Relaxed structures from a DFT study of an O vacancy near the interface of amorphous Al2O3 on β-Ga2O3(-201)

They can include metastable forms and reference structures, such as a clean host or a free molecule. Learned potentials proposed many of the starting structures, and made any amorphous part.

A periodic cell (Al48Ga60O161, charge +2), relaxed in r2SCAN:
269
Lattice="10.5862 0 0 0.3246 10.5813 0 0 0 25.3893" pbc="T T T"
Al 0.432 10.001 0.039
Ga 5.954 8.69 0.113
Ga 3.662 6.665 0.277
Ga 7.77 0.201 0.362
Ga 9.831 2.28 0.426
Ga 1.669 4.275 0.467
O 3.37 4.858 0.814
O 5.438 6.957 0.761
O 7.604 9.102 0.973
O 0.964 2.706 1.062
O 0.426 5.599 1.071
O 4.767 10.001 1.067
O 9.547 0.505 1.161
O 6.177 4.076 1.214
O 8.379 6.225 1.206
O 6.637 1.498 1.267
O 3.848 1.927 1.296
O 2.59 7.742 1.278
O 10.472 8.544 1.299
O 1.828 10.482 1.315
O 8.771 3.438 1.435
Ga 4.311 3.793 2.139
Ga 6.422 5.927 2.066
Ga 8.657 8.073 2.197
Ga 3.186 9.314 2.187
Ga 2.054 1.636 2.255
Ga 1.026 7.231 2.271
Ga 5.042 0.834 2.477
Ga 7.251 2.939 2.548
Ga 9.345 4.994 2.517
Ga 10.818 10.142 2.638
O 4.903 5.353 3.138
O 7.087 7.41 3.15
O 2.728 3.247 3.169
O 3.299 0.389 3.315
O 9.888 6.751 3.273
O 5.487 2.554 3.367
O 7.642 4.681 3.391
O 2.065 6.06 3.426
O 4.275 8.213 3.402
O 1.473 8.864 3.408
O 9.234 9.479 3.442
O 0.599 1.113 3.473
O 6.452 10.275 3.493
O 8.32 1.785 3.606
O 10.509 3.953 3.557
Ga 3.762 6.534 3.99
Ga 5.962 8.568 4.037
Ga 1.636 4.398 4.091
Ga 7.781 0.125 4.173
Ga 9.998 2.297 4.173
Ga 3.19 0.516 5.184
Ga 5.377 2.648 5.24
Ga 9.756 6.883 5.155
Ga 7.561 4.773 5.253
Ga 1.378 8.955 5.262
O 4.9 0.947 5.715
O 9.275 5.201 5.733
O 0.858 7.274 5.741
O 3.07 9.419 5.75
O 7.083 3.075 5.758
O 4.215 3.848 5.944
O 1.487 4.492 5.947
O 6.398 5.969 5.947
O 3.663 6.612 5.879
O 8.6 8.057 5.942
O 5.857 8.714 5.907
O 7.683 0.257 6.006
O 2.054 1.717 5.963
O 9.869 2.393 6.012
O 10.784 10.169 5.972
Ga 0.501 1.13 6.991
Ga 8.108 2.02 7.034
Ga 2.675 3.251 6.981
Ga 10.289 4.139 7.01
Ga 4.85 5.381 6.955
Ga 1.896 6.23 6.977
Ga 7.053 7.485 6.965
Ga 4.096 8.346 6.96
Ga 9.232 9.581 6.988
Ga 6.256 10.474 6.989
O 9.319 0.76 8.007
O 6.545 1.437 8.007
O 0.92 2.89 8.002
O 8.732 3.564 8.025
O 3.109 5.012 7.991
O 0.35 5.652 8.015
O 5.283 7.113 7.979
O 2.528 7.771 7.962
O 7.463 9.212 7.991
O 4.714 9.883 7.98
O 1.539 0.053 8.211
O 3.725 2.182 8.199
O 5.896 4.312 8.21
O 8.086 6.411 8.214
O 10.268 8.508 8.217
Ga 3.237 0.499 8.751
Ga 5.404 2.638 8.787
Ga 7.577 4.752 8.814
Ga 9.777 6.835 8.802
Ga 1.38 8.949 8.768
Ga 5.196 7.203 9.844
Ga 9.213 0.864 9.864
Ga 0.798 3.009 9.862
Ga 2.996 5.108 9.86
Ga 7.368 9.311 9.852
O 0.32 1.32 10.419
O 2.504 3.425 10.409
O 4.688 5.542 10.444
O 6.882 7.637 10.437
O 9.055 9.762 10.426
O 3.135 0.598 10.612
O 8.054 2.072 10.623
O 10.218 4.201 10.635
O 1.831 6.29 10.645
O 4.019 8.385 10.598
O 1.27 9.047 10.626
O 6.201 10.528 10.58
O 5.312 2.737 10.65
O 7.482 4.859 10.684
O 9.671 6.942 10.672
Ga 1.377 0.223 11.616
Ga 6.496 1.478 11.607
Ga 2.469 7.814 11.629
Ga 4.656 9.935 11.576
Ga 3.551 2.361 11.653
Ga 8.675 3.614 11.651
Ga 5.714 4.484 11.714
Ga 0.268 5.721 11.681
Ga 7.907 6.575 11.73
Ga 10.103 8.679 11.665
O 2.014 1.744 12.638
O 2.909 9.542 12.643
O 10.735 10.226 12.621
O 4.768 1.119 12.689
O 6.961 3.254 12.737
O 4.153 3.895 12.669
O 6.335 6.021 12.726
O 8.55 8.111 12.687
O 7.527 0.405 12.813
O 9.709 2.545 12.84
O 1.3 4.626 12.833
O 9.116 5.357 12.831
O 0.709 7.466 12.766
O 5.689 8.878 12.797
O 3.458 6.781 12.939
Ga 9.236 0.846 13.292
Ga 0.835 2.946 13.344
Ga 2.97 5.077 13.433
Ga 5.153 7.243 13.408
Ga 7.374 9.307 13.359
Al 2.858 9.607 14.404
Al 4.736 1.135 14.478
Al 6.948 3.305 14.52
Al 0.607 7.525 14.573
Al 9.171 5.396 14.665
O 4.501 10.089 14.93
O 6.367 1.686 14.997
O 1.344 0.089 15.127
O 9.13 0.876 15.134
O 2.224 8.114 15.142
O 0.77 2.746 15.162
O 8.587 3.758 15.196
O 5.715 4.452 15.186
O 2.873 4.854 15.228
O 0.222 5.889 15.152
O 7.289 9.425 15.212
O 3.587 2.207 15.332
O 5.314 7.374 15.266
O 10.017 8.637 15.336
O 7.978 6.483 15.487
Al 1.925 1.582 15.907
Al 6.29 6.027 15.879
Al 7.389 0.545 16.027
Al 4.171 3.766 16.071
Al 5.587 9.025 16.145
Al 10.552 10.23 16.082
Al 9.788 2.588 16.184
Al 8.492 8.266 16.401
Al 1.566 5.125 16.517
Al 2.407 8.222 16.935
O 5.72 0.091 17.082
O 0.169 1.23 17.073
O 8.153 1.976 17.146
O 8.824 10.05 17.146
O 0.202 4.039 17.224
O 6.796 8.143 17.344
O 3.98 9.034 17.255
O 1.553 6.73 17.377
O 1.042 9.304 17.432
O 2.654 0.982 17.482
O 5.447 3.201 17.54
O 3.257 4.413 17.502
O 6.258 5.591 17.604
O 9.266 7.179 17.699
Al 4.16 0.165 17.898
Al 7.152 3.109 18.075
Al 1.164 0.278 18.172
Al 7.894 6.112 18.213
Al 4.756 4.618 18.482
O 8.387 4.392 18.564
Al 0.299 7.457 18.623
Al 8.03 0.501 18.652
Al 10.186 4.231 18.852
Al 6.614 8.446 19.084
O 6.98 1.857 19.333
O 10.64 5.823 19.571
O 4.298 5.931 19.563
O 2.083 7.95 19.631
O 9.377 0.599 19.725
O 4.396 0.715 19.67
O 7.395 6.937 19.701
O 4.915 8.647 19.711
O 7.635 9.728 19.66
O 1.394 0.082 19.852
O 0.13 2.97 19.989
O 10.302 8.553 19.966
Al 3.644 7.423 20.088
Al 5.498 2.064 20.201
O 5.31 3.844 20.171
Al 0.206 1.115 20.646
Al 9.094 9.691 20.836
Al 4.392 9.963 20.826
Al 1.266 9.057 20.877
Al 4.911 5.43 21.193
Al 10.728 6.168 21.289
Al 7.868 6.679 21.363
Al 0.446 3.328 21.673
O 9.084 5.433 21.831
O 4.031 6.996 21.788
O 2.932 9.544 21.793
O 1.218 4.873 21.949
O 8.596 8.178 21.928
O 10.649 10.375 21.866
O 5.524 1.747 21.972
O 1.429 1.922 21.959
O 6.311 6.268 22.018
O 0.911 7.549 22.049
O 5.568 9.516 22.075
O 7.884 0.228 22.21
O 9.526 2.641 22.381
O 4.184 4.407 22.538
Al 6.24 0.234 22.737
Al 5.441 7.764 22.796
Al 5.397 3.196 23.016
Al 8.663 4.049 23.04
Al 2.566 4.847 23.131
Al 9.306 0.808 23.189
O 6.981 3.844 23.531
Al 3.114 9.492 23.583
Al 1.744 1.753 23.695
Al 8.623 8.367 23.695
Al 1.021 7.469 23.787
O 6.903 8.015 23.943
O 3.081 0.615 24.092
O 2.03 3.472 24.116
O 2.264 6.232 24.207
O 9.892 7.167 24.246
O 4.304 8.284 24.178
O 0.216 1.109 24.35
O 1.539 9.058 24.288
O 9.384 9.845 24.34
O 5.953 0.041 24.485
O 9.612 4.379 24.451
O 5.17 2.483 24.562
O 8.24 1.802 24.666
Al 4.481 0.955 25.237
Al 6.781 2.925 25.268
Al 9.594 5.838 25.366

A periodic cell (Al48Ga60O161, charge +2), relaxed in r2SCAN:
269
Lattice="10.5862 0 0 0.3246 10.5813 0 0 0 25.3893" pbc="T T T"
Al 0.428 9.949 0.049
Ga 5.956 8.632 0.092
Ga 3.654 6.62 0.286
Ga 7.769 0.144 0.369
Ga 9.825 2.224 0.435
Ga 1.655 4.226 0.507
O 3.362 4.813 0.819
O 5.432 6.911 0.757
O 7.603 9.04 0.961
O 0.953 2.652 1.082
O 0.412 5.553 1.08
O 4.766 9.945 1.073
O 9.54 0.453 1.169
O 6.172 4.03 1.219
O 8.374 6.18 1.206
O 6.639 1.444 1.274
O 3.846 1.878 1.304
O 2.588 7.703 1.286
O 10.472 8.499 1.3
O 1.825 10.439 1.324
O 8.755 3.392 1.423
Ga 4.312 3.751 2.142
Ga 6.419 5.887 2.069
Ga 8.655 8.03 2.199
Ga 3.189 9.273 2.193
Ga 2.055 1.589 2.268
Ga 1.022 7.196 2.281
Ga 5.042 0.794 2.49
Ga 9.343 4.957 2.515
Ga 7.248 2.899 2.558
Ga 10.817 10.103 2.646
O 4.899 5.315 3.14
O 2.723 3.212 3.168
O 7.084 7.37 3.153
O 3.3 0.352 3.324
O 9.884 6.718 3.275
O 5.486 2.518 3.372
O 7.641 4.645 3.39
O 2.064 6.023 3.427
O 4.275 8.175 3.408
O 1.472 8.828 3.416
O 9.231 9.44 3.443
O 0.598 1.073 3.483
O 6.456 10.235 3.496
O 8.323 1.748 3.608
O 10.507 3.917 3.552
Ga 3.76 6.498 3.996
Ga 5.962 8.53 4.045
Ga 1.633 4.363 4.096
Ga 7.782 0.089 4.18
Ga 9.998 2.263 4.179
Ga 3.193 0.496 5.194
Ga 5.378 2.631 5.247
Ga 9.755 6.868 5.158
Ga 7.561 4.758 5.254
Ga 1.379 8.938 5.271
O 4.904 0.928 5.717
O 9.276 5.184 5.73
O 0.859 7.255 5.742
O 7.086 3.059 5.757
O 3.071 9.4 5.755
O 4.216 3.835 5.944
O 1.488 4.474 5.949
O 6.399 5.956 5.947
O 3.662 6.593 5.884
O 8.602 8.046 5.944
O 5.858 8.697 5.912
O 7.686 0.243 6.009
O 2.058 1.704 5.963
O 9.873 2.378 6.014
O 10.787 10.157 5.973
Ga 0.505 1.117 6.996
Ga 8.111 2.009 7.037
Ga 2.678 3.238 6.987
Ga 10.293 4.127 7.011
Ga 4.851 5.369 6.96
Ga 1.899 6.218 6.98
Ga 7.054 7.475 6.97
Ga 4.099 8.334 6.968
Ga 9.236 9.571 6.995
Ga 6.259 10.463 6.997
O 9.326 0.755 8.009
O 6.548 1.428 8.011
O 0.927 2.88 8.002
O 8.735 3.556 8.023
O 3.112 5.003 7.995
O 0.353 5.642 8.014
O 5.285 7.105 7.984
O 2.53 7.76 7.968
O 7.467 9.207 7.995
O 4.717 9.874 7.987
O 1.548 0.043 8.213
O 3.732 2.171 8.201
O 5.901 4.301 8.207
O 8.092 6.403 8.21
O 10.277 8.502 8.215
Ga 3.242 0.491 8.765
Ga 5.408 2.631 8.795
Ga 7.581 4.745 8.811
Ga 9.782 6.83 8.799
Ga 1.386 8.942 8.777
Ga 9.222 0.877 9.866
Ga 0.814 3.012 9.863
Ga 3.005 5.117 9.866
Ga 5.198 7.217 9.851
Ga 7.373 9.327 9.858
O 0.331 1.326 10.416
O 2.516 3.434 10.413
O 4.697 5.552 10.441
O 6.887 7.65 10.43
O 9.063 9.776 10.42
O 3.141 0.611 10.624
O 8.065 2.084 10.625
O 10.241 4.21 10.63
O 4.026 8.404 10.607
O 1.276 9.059 10.633
O 6.21 10.542 10.597
O 5.316 2.748 10.656
O 7.494 4.867 10.676
O 1.847 6.305 10.652
O 9.685 6.955 10.663
Ga 1.38 0.244 11.625
Ga 6.506 1.498 11.621
Ga 8.693 3.628 11.645
Ga 2.48 7.831 11.645
Ga 4.663 9.951 11.597
Ga 3.556 2.379 11.667
Ga 5.722 4.498 11.713
Ga 0.287 5.731 11.678
Ga 7.92 6.593 11.714
Ga 10.112 8.699 11.66
O 10.737 10.248 12.631
O 4.768 1.138 12.701
O 2.015 1.767 12.652
O 6.966 3.265 12.727
O 4.157 3.918 12.68
O 6.354 6.032 12.714
O 8.557 8.137 12.664
O 2.91 9.571 12.652
O 7.538 0.428 12.828
O 9.732 2.565 12.84
O 9.147 5.373 12.786
O 0.714 7.488 12.767
O 5.696 8.888 12.82
O 1.325 4.652 12.861
O 3.479 6.804 12.948
Ga 9.244 0.875 13.311
Ga 0.848 2.972 13.375
Ga 5.178 7.243 13.433
Ga 7.388 9.323 13.366
Ga 2.994 5.11 13.468
Al 2.842 9.674 14.411
Al 4.72 1.172 14.491
Al 6.934 3.343 14.51
Al 9.188 5.443 14.606
Al 0.603 7.575 14.569
O 4.494 10.12 14.945
O 6.346 1.728 15.009
O 1.338 0.169 15.142
O 8.579 3.825 15.136
O 0.235 5.92 15.14
O 2.216 8.168 15.124
O 9.125 0.955 15.158
O 0.781 2.854 15.213
O 5.707 4.49 15.172
O 7.295 9.469 15.217
O 3.572 2.258 15.332
O 2.914 4.973 15.287
O 8.052 6.638 15.305
O 5.363 7.348 15.288
O 10.027 8.706 15.337
Al 6.454 6.031 15.851
Al 7.371 0.604 16.044
Al 1.917 1.655 15.954
Al 4.128 3.829 16.081
Al 5.604 9.021 16.127
Al 10.534 10.295 16.106
Al 9.733 2.669 16.213
Al 8.502 8.27 16.363
Al 1.45 5.104 16.486
Al 2.402 8.228 16.905
O 5.71 0.097 17.088
O 0.165 1.286 17.106
O 8.076 2.141 17.145
O 10.602 4.097 17.232
O 3.982 9.011 17.249
O 8.804 10.144 17.164
O 6.793 8.096 17.305
O 6.907 5.272 17.376
O 1.575 6.726 17.363
O 1.054 9.326 17.427
O 2.664 0.985 17.501
O 2.831 4.146 17.509
O 5.229 3.404 17.581
O 9.345 7.208 17.671
Al 4.146 0.116 17.886
Al 7.069 3.421 18.026
Al 1.165 0.295 18.178
Al 8.174 6.03 18.321
Al 0.356 7.479 18.628
Al 7.961 0.64 18.668
Al 4.119 4.221 18.694
Al 10.233 4.171 18.94
O 8.473 4.346 18.941
Al 6.658 8.422 19.042
O 6.847 2.009 19.258
O 4.246 5.799 19.469
O 10.687 5.821 19.586
O 2.084 7.937 19.616
O 7.592 9.776 19.636
O 4.374 0.599 19.673
O 7.452 6.931 19.667
O 4.943 8.535 19.688
O 9.305 0.669 19.77
O 1.358 0.066 19.857
O 10.303 8.579 19.945
O 0.269 2.928 20.028
Al 3.643 7.337 19.997
Al 5.427 1.95 20.234
O 4.813 3.615 20.266
Al 0.186 1.1 20.664
Al 9.07 9.694 20.806
Al 4.394 9.84 20.812
Al 1.258 9.043 20.88
Al 4.821 5.35 21.192
Al 10.734 6.122 21.314
Al 7.861 6.632 21.343
Al 0.507 3.273 21.731
O 3.999 6.922 21.712
O 2.929 9.492 21.791
O 9.089 5.41 21.851
O 6.28 6.181 21.936
O 8.577 8.143 21.9
O 10.637 10.349 21.866
O 5.529 1.676 22.002
O 1.464 1.857 22.01
O 1.243 4.84 21.979
O 0.899 7.524 22.045
O 5.574 9.433 22.062
O 7.874 0.181 22.219
O 9.552 2.599 22.375
O 4.203 4.401 22.645
Al 6.232 0.158 22.746
Al 5.432 7.684 22.765
Al 5.395 3.136 23.045
Al 8.671 4.003 23.03
Al 9.304 0.754 23.196
Al 2.566 4.803 23.193
O 6.989 3.787 23.527
Al 3.114 9.441 23.58
Al 1.752 1.694 23.74
Al 8.618 8.315 23.671
Al 1.013 7.436 23.785
O 6.898 7.924 23.916
O 3.089 0.554 24.115
O 4.298 8.21 24.145
O 2.013 3.422 24.151
O 2.252 6.206 24.226
O 9.887 7.122 24.238
O 1.538 9.019 24.291
O 9.38 9.789 24.338
O 0.211 1.056 24.369
O 9.611 4.333 24.449
O 6.27 10.537 24.491
O 5.19 2.412 24.584
O 8.239 1.744 24.666
Al 4.488 0.891 25.257
Al 6.799 2.875 25.282
Al 9.587 5.793 25.361

A periodic cell (Al48Ga60O161, charge +1, net moment 1 μB), relaxed in r2SCAN:
269
Lattice="10.5862 0 0 0.3246 10.5813 0 0 0 25.3893" pbc="T T T"
Al 0.521 9.927 0.035
Ga 6.003 8.668 0.153
Ga 9.922 2.243 0.328
Ga 3.721 6.636 0.257
Ga 7.862 0.133 0.411
Ga 1.742 4.199 0.491
O 5.487 6.925 0.812
O 3.419 4.839 0.863
O 7.668 9.054 1.028
O 1.012 2.639 1.101
O 0.444 5.472 1.102
O 4.812 9.95 1.114
O 9.637 0.456 1.162
O 6.229 4.013 1.189
O 8.434 6.104 1.159
O 6.706 1.431 1.268
O 3.923 1.9 1.256
O 2.646 7.681 1.303
O 10.528 8.478 1.32
O 1.891 10.418 1.32
O 8.812 3.373 1.364
Ga 6.487 5.859 2.04
Ga 4.38 3.743 2.112
Ga 2.11 1.58 2.242
Ga 8.731 8.005 2.195
Ga 3.245 9.264 2.18
Ga 1.071 7.176 2.26
Ga 5.095 0.781 2.438
Ga 7.299 2.883 2.498
Ga 9.405 4.933 2.487
Ga 10.868 10.098 2.627
O 2.786 3.192 3.179
O 4.971 5.293 3.164
O 7.155 7.345 3.163
O 3.34 0.369 3.307
O 5.531 2.507 3.346
O 9.916 6.704 3.264
O 7.695 4.621 3.363
O 2.094 6.018 3.439
O 4.315 8.175 3.425
O 1.513 8.823 3.415
O 0.656 1.054 3.501
O 9.289 9.435 3.463
O 6.484 10.237 3.51
O 8.358 1.75 3.598
O 10.539 3.907 3.566
Ga 3.805 6.485 3.964
Ga 6.014 8.518 4.019
Ga 1.675 4.345 4.073
Ga 7.819 0.089 4.158
Ga 10.038 2.244 4.158
Ga 9.741 6.892 5.13
Ga 3.179 0.526 5.158
Ga 5.367 2.651 5.2
Ga 7.552 4.773 5.208
Ga 1.367 8.964 5.249
O 4.88 0.962 5.72
O 9.255 5.216 5.728
O 0.832 7.29 5.746
O 7.063 3.088 5.751
O 3.05 9.44 5.76
O 4.207 3.845 5.937
O 1.479 4.493 5.934
O 6.394 5.965 5.94
O 3.654 6.61 5.868
O 8.588 8.062 5.944
O 5.85 8.71 5.899
O 7.671 0.266 5.995
O 2.046 1.723 5.963
O 9.859 2.396 5.999
O 10.775 10.176 5.981
Ga 4.836 5.385 6.936
Ga 1.883 6.238 6.944
Ga 4.082 8.352 6.934
Ga 0.484 1.145 6.985
Ga 8.085 2.034 7.009
Ga 2.661 3.258 6.971
Ga 10.271 4.15 6.981
Ga 7.032 7.495 6.953
Ga 9.21 9.6 6.981
Ga 6.236 10.486 6.967
O 9.289 0.786 8.001
O 6.523 1.45 8.009
O 0.895 2.911 7.99
O 8.707 3.58 8.012
O 3.083 5.027 7.976
O 0.332 5.667 8.007
O 5.254 7.124 7.972
O 2.509 7.78 7.959
O 7.433 9.235 7.986
O 4.699 9.891 7.98
O 1.517 0.08 8.214
O 3.696 2.202 8.214
O 5.86 4.329 8.217
O 8.05 6.432 8.214
O 10.24 8.538 8.214
Ga 3.22 0.51 8.748
Ga 1.357 8.972 8.744
Ga 5.379 2.652 8.791
Ga 7.547 4.768 8.797
Ga 9.746 6.86 8.763
Ga 9.132 0.933 9.847
Ga 0.728 3.064 9.838
Ga 2.926 5.165 9.828
Ga 5.116 7.261 9.828
Ga 7.285 9.383 9.838
O 0.238 1.384 10.406
O 2.424 3.497 10.413
O 6.797 7.708 10.426
O 8.97 9.833 10.414
O 4.601 5.607 10.452
O 5.796 0.012 10.59
O 3.074 0.653 10.609
O 7.954 2.129 10.609
O 10.119 4.258 10.578
O 9.596 7.02 10.635
O 3.953 8.455 10.595
O 1.203 9.116 10.603
O 5.225 2.801 10.663
O 7.389 4.917 10.668
O 1.774 6.348 10.65
Ga 1.299 0.289 11.593
Ga 6.411 1.538 11.634
Ga 3.475 2.419 11.645
Ga 8.582 3.672 11.622
Ga 10.745 5.788 11.608
Ga 2.391 7.907 11.615
Ga 10.015 8.757 11.633
Ga 4.585 9.998 11.602
Ga 5.626 4.549 11.715
Ga 7.803 6.657 11.699
O 1.926 1.815 12.604
O 2.83 9.624 12.644
O 10.653 10.293 12.609
O 4.678 1.196 12.71
O 6.857 3.317 12.739
O 4.038 3.986 12.702
O 9.011 5.437 12.746
O 6.243 6.091 12.73
O 0.632 7.569 12.732
O 8.468 8.183 12.681
O 7.442 0.459 12.827
O 9.61 2.596 12.803
O 1.141 4.691 12.782
O 5.623 8.94 12.828
O 3.379 6.896 12.942
Ga 9.148 0.901 13.306
Ga 0.737 2.991 13.318
Ga 2.796 5.21 13.297
Ga 7.305 9.37 13.428
Ga 5.08 7.315 13.46
Al 2.768 9.722 14.412
Al 4.623 1.215 14.513
Al 6.857 3.365 14.53
Al 9.013 5.526 14.549
Al 0.494 7.731 14.519
O 4.406 10.165 14.94
O 6.251 1.77 15.018
O 10.626 6.081 15.036
O 1.251 0.21 15.107
O 9.036 0.969 15.142
O 0.656 2.862 15.123
O 8.498 3.894 15.1
O 2.585 5.031 15.129
O 5.619 4.526 15.197
O 2.107 8.245 15.158
O 3.447 2.327 15.302
O 5.238 7.43 15.326
O 7.204 9.505 15.277
O 7.899 6.63 15.407
O 9.918 8.772 15.361
Al 3.916 4.01 15.726
Al 6.273 6.109 15.905
Al 1.763 1.675 16.009
Al 9.635 2.655 16.091
Al 10.511 10.353 16.109
Al 7.242 0.668 16.158
Al 5.498 9.12 16.227
Al 1.177 5.385 16.261
Al 8.416 8.326 16.441
O 0.1 1.395 17.005
O 8.038 2.189 17.038
Al 2.301 8.389 16.988
O 5.578 0.21 17.073
O 0.137 4.214 17.147
O 8.748 10.146 17.203
O 3.68 4.523 17.328
O 1.455 6.83 17.309
O 3.905 9.127 17.292
O 6.751 8.202 17.411
O 0.963 9.486 17.472
O 2.496 1.1 17.577
O 6.463 5.51 17.571
O 9.253 7.163 17.711
Al 4.015 0.263 17.964
Al 8.053 5.977 18.32
Al 0.848 0.48 18.413
Al 4.995 4.703 18.375
Al 7.424 2.958 18.466
O 5.675 3.126 18.633
Al 0.319 7.398 18.686
O 8.573 4.304 18.785
Al 8.248 0.265 18.868
Al 10.389 4.188 18.864
Al 6.708 8.319 19.194
O 9.816 0.759 19.4
O 7.297 1.586 19.571
O 0.177 5.783 19.586
O 2.232 7.849 19.628
O 4.496 0.632 19.691
O 4.536 5.676 19.742
O 0.597 2.959 19.841
O 7.501 6.78 19.787
O 5.01 8.491 19.754
O 7.881 9.494 19.791
O 1.504 0.092 19.98
O 10.415 8.545 19.965
Al 5.665 2.065 20.226
Al 3.772 7.232 20.166
Al 2.063 3.199 20.82
Al 1.415 9.065 20.825
Al 4.477 9.875 20.841
Al 0.176 1.26 20.91
O 5.939 3.705 21.089
Al 9.194 9.322 21.087
Al 0.38 5.848 21.341
Al 5.117 5.294 21.44
Al 8.027 6.398 21.451
O 1.693 4.713 21.765
O 9.297 5.166 21.826
O 3.023 9.421 21.828
O 10.677 10.237 21.847
O 1.659 1.884 21.942
O 4.162 6.873 21.865
O 5.581 1.455 21.979
O 0.967 7.351 22.04
O 8.753 7.877 22.051
O 5.634 9.335 22.093
O 9.554 2.152 22.166
O 6.474 6.226 22.177
O 8.261 10.453 22.306
Al 6.284 0.043 22.777
Al 5.679 3.1 22.817
O 4.353 4.388 22.82
Al 8.967 3.668 22.899
Al 5.541 7.666 22.864
Al 9.345 0.618 23.203
Al 2.716 4.757 23.23
O 7.281 3.685 23.538
Al 3.177 9.41 23.609
Al 1.818 1.725 23.68
Al 1.059 7.359 23.775
Al 8.695 8.199 23.809
O 6.972 7.958 24.035
O 3.132 0.541 24.112
O 2.13 3.396 24.194
O 4.352 8.187 24.236
O 0.309 1.009 24.327
O 2.287 6.143 24.261
O 9.957 6.969 24.295
O 1.597 8.946 24.29
O 5.344 2.406 24.447
O 9.847 4.07 24.409
O 9.509 9.678 24.39
O 6.298 10.495 24.531
O 8.324 1.622 24.644
Al 4.564 0.964 25.172
Al 6.899 2.876 25.19
Al 9.643 5.572 25.321
